Relaxed structures from a DFT study of CH2OH adsorbed on N/Ti-terminated TiN(100)

They can include metastable forms and reference structures, such as a clean host or a free molecule. Learned potentials proposed many of the starting structures, and made any amorphous part.

A slab (CH3N48OTi48), relaxed in rev-vdW-DF2 with the first 48 atoms held:
101
Lattice="10.7848 0 0 -4.148 9.9552 0 0 0 22.5" pbc="T T F"
N 0.01 0 6
Ti 2.084 0.415 6
N 4.158 0.83 6
Ti 6.232 1.244 6
N 8.306 1.659 6
Ti -0.405 2.074 6
N 1.669 2.489 6
Ti 3.743 2.904 6
N 5.817 3.318 6
Ti 7.891 3.733 6
N -0.82 4.148 6
Ti 1.254 4.563 6
N 3.328 4.978 6
Ti 5.402 5.392 6
N 7.476 5.807 6
Ti -1.234 6.222 6
N 0.84 6.637 6
Ti 2.914 7.052 6
N 4.988 7.466 6
Ti 7.062 7.881 6
N -1.649 8.296 6
Ti 0.425 8.711 6
N 2.499 9.126 6
Ti 4.573 9.54 6
Ti 0.01 0 8.115
N 2.084 0.415 8.115
Ti 4.158 0.83 8.115
N 6.232 1.244 8.115
Ti 8.306 1.659 8.115
N -0.405 2.074 8.115
Ti 1.669 2.489 8.115
N 3.743 2.904 8.115
Ti 5.817 3.318 8.115
N 7.891 3.733 8.115
Ti -0.82 4.148 8.115
N 1.254 4.563 8.115
Ti 3.328 4.978 8.115
N 5.402 5.392 8.115
Ti 7.476 5.807 8.115
N -1.234 6.222 8.115
Ti 0.84 6.637 8.115
N 2.914 7.052 8.115
Ti 4.988 7.466 8.115
N 7.062 7.881 8.115
Ti -1.649 8.296 8.115
N 0.425 8.711 8.115
Ti 2.499 9.126 8.115
N 4.573 9.54 8.115
N 0.01 0.005 10.242
Ti 2.083 0.41 10.216
N 4.159 0.823 10.242
Ti 6.234 1.247 10.224
N 8.307 1.661 10.248
Ti -0.409 2.089 10.234
N 1.669 2.494 10.241
Ti 3.746 2.906 10.22
N 5.822 3.32 10.241
Ti 7.905 3.735 10.229
Ti 1.242 4.588 10.218
N 3.326 4.978 10.241
Ti 5.399 5.391 10.216
N 7.481 5.809 10.242
Ti -1.206 6.219 10.219
Ti 2.887 7.045 10.228
N 4.982 7.465 10.243
Ti 7.063 7.885 10.22
N -1.648 8.293 10.242
Ti 0.428 8.684 10.227
Ti 4.575 9.542 10.223
N -0.818 4.15 10.261
N 0.839 6.636 10.255
N 2.498 9.125 10.251
Ti 0.011 0.002 12.235
Ti 4.158 0.832 12.232
Ti 8.308 1.663 12.243
Ti 1.674 2.484 12.225
Ti 5.818 3.32 12.234
Ti 3.335 4.977 12.229
Ti 7.472 5.809 12.228
Ti 4.99 7.466 12.233
Ti -1.653 8.301 12.231
Ti 2.496 9.12 12.246
Ti -0.816 4.157 12.335
N 1.286 4.54 12.303
N -1.265 6.242 12.304
N 2.086 0.416 12.383
N 6.233 1.243 12.389
N -0.398 2.076 12.405
N 3.747 2.901 12.386
N 7.889 3.739 12.391
N 5.403 5.394 12.382
Ti 0.829 6.627 12.425
N 2.916 7.048 12.397
N 7.058 7.884 12.385
N 0.42 8.712 12.397
N 4.571 9.541 12.389
O -0.499 4.788 14.438
C 0.423 5.968 14.534
H 1.34 5.624 15.045
H -0.325 4.167 15.165
H -0.083 6.702 15.187

A slab (CH3N48OTi48), relaxed in rev-vdW-DF2 with the first 48 atoms held:
101
Lattice="10.7848 0 0 -4.148 9.9552 0 0 0 22.5" pbc="T T F"
N 0.01 0 6
Ti 2.084 0.415 6
N 4.158 0.83 6
Ti 6.232 1.244 6
N 8.306 1.659 6
Ti -0.405 2.074 6
N 1.669 2.489 6
Ti 3.743 2.904 6
N 5.817 3.318 6
Ti 7.891 3.733 6
N -0.82 4.148 6
Ti 1.254 4.563 6
N 3.328 4.978 6
Ti 5.402 5.392 6
N 7.476 5.807 6
Ti -1.234 6.222 6
N 0.84 6.637 6
Ti 2.914 7.052 6
N 4.988 7.466 6
Ti 7.062 7.881 6
N -1.649 8.296 6
Ti 0.425 8.711 6
N 2.499 9.126 6
Ti 4.573 9.54 6
Ti 0.01 0 8.115
N 2.084 0.415 8.115
Ti 4.158 0.83 8.115
N 6.232 1.244 8.115
Ti 8.306 1.659 8.115
N -0.405 2.074 8.115
Ti 1.669 2.489 8.115
N 3.743 2.904 8.115
Ti 5.817 3.318 8.115
N 7.891 3.733 8.115
Ti -0.82 4.148 8.115
N 1.254 4.563 8.115
Ti 3.328 4.978 8.115
N 5.402 5.392 8.115
Ti 7.476 5.807 8.115
N -1.234 6.222 8.115
Ti 0.84 6.637 8.115
N 2.914 7.052 8.115
Ti 4.988 7.466 8.115
N 7.062 7.881 8.115
Ti -1.649 8.296 8.115
N 0.425 8.711 8.115
Ti 2.499 9.126 8.115
N 4.573 9.54 8.115
N 0.007 -0.001 10.243
Ti 2.097 0.422 10.221
N 4.163 0.826 10.247
Ti 6.232 1.212 10.226
N 8.305 1.66 10.243
Ti -0.399 2.083 10.221
N 1.671 2.487 10.24
Ti 3.742 2.887 10.22
N 5.817 3.317 10.245
Ti 7.892 3.747 10.221
N -0.822 4.149 10.241
Ti 1.248 4.553 10.222
N 3.328 4.98 10.242
Ti 5.404 5.419 10.233
N 7.471 5.811 10.245
Ti -1.247 6.215 10.221
N 0.839 6.638 10.242
Ti 2.923 7.086 10.219
Ti 7.039 7.87 10.227
N -1.648 8.297 10.245
Ti 0.456 8.725 10.227
Ti 4.544 9.518 10.221
N 4.984 7.469 10.259
N 2.5 9.124 10.255
Ti 0.013 0.004 12.227
Ti 4.165 0.825 12.246
Ti 8.308 1.666 12.23
Ti 1.671 2.486 12.236
Ti 5.816 3.322 12.233
Ti -0.822 4.149 12.237
Ti 3.324 4.97 12.224
Ti 7.471 5.812 12.242
Ti 0.833 6.633 12.227
Ti -1.652 8.296 12.231
N 2.891 7.016 12.303
Ti 4.979 7.474 12.336
N 4.594 9.574 12.306
N 2.087 0.413 12.385
N 6.239 1.25 12.396
N -0.405 2.076 12.387
N 3.745 2.901 12.385
N 7.888 3.736 12.387
N 1.253 4.562 12.388
N 5.393 5.389 12.403
N -1.238 6.224 12.387
N 7.063 7.891 12.388
N 0.423 8.703 12.395
Ti 2.514 9.12 12.424
O 4.441 7.931 14.439
C 3.137 8.668 14.535
H 2.423 8 15.049
H 4.515 7.284 15.161
H 3.327 9.539 15.188
